Relaxed point defects in ZrZn3 (P63/mmc)

Each is one defect in a periodic cell, named by the atoms that it adds and removes. Nearby atoms may have rearranged, and its site needn't be the most stable one. Unless it was free, the lattice is the bulk crystal's, which may come from another functional.

One interstitial H atom (HZn36Zr12), relaxed in r2SCAN with the lattice free:
49
Lattice="0 0 8.6419 8.7841 5.122 0 -8.7402 5.0462 0" pbc="T T T"
H 2.01 2.235 1.059
Zr 0.108 3.334 1.059
Zr -5.817 3.402 1.059
Zn -2.856 3.402 1.059
Zn 3.009 3.845 1.059
Zn -7.624 5.611 1.059
Zn -4.092 5.759 1.059
Zn -1.433 5.866 1.059
Zn 7.299 5.937 1.059
Zn 1.493 5.972 1.059
Zn 4.399 6.002 1.059
Zr -2.914 8.43 1.059
Zn -0.013 8.452 1.059
Zr 2.888 1.729 2.979
Zn -0.02 1.577 3.249
Zn -7.36 4.25 3.248
Zn -4.282 4.298 3.236
Zn -1.515 4.271 3.184
Zn 1.565 4.323 3.249
Zn 4.321 4.296 3.248
Zn 7.399 4.33 3.191
Zn -2.922 6.654 3.236
Zn 2.934 6.689 3.191
Zr -2.933 1.696 3.308
Zr 0.005 6.786 3.308
Zn -1.307 0.782 5.38
Zn 2.937 3.341 5.38
Zr -0.006 3.399 5.38
Zn -2.929 3.569 5.38
Zn -1.614 5.846 5.38
Zn 1.611 5.834 5.38
Zn 4.264 5.824 5.38
Zn -7.223 5.926 5.38
Zn -4.419 5.947 5.38
Zr 2.971 8.447 5.38
Zr -2.846 8.466 5.38
Zn 0.073 8.657 5.38
Zn -0.02 1.577 7.51
Zr -2.933 1.696 7.452
Zn -7.36 4.25 7.512
Zn -4.282 4.298 7.524
Zn 1.565 4.323 7.51
Zn 4.321 4.296 7.512
Zn -2.922 6.654 7.524
Zr 0.005 6.786 7.452
Zn -1.515 4.271 7.576
Zn 7.399 4.33 7.569
Zn 2.934 6.689 7.569
Zr 2.888 1.729 7.781
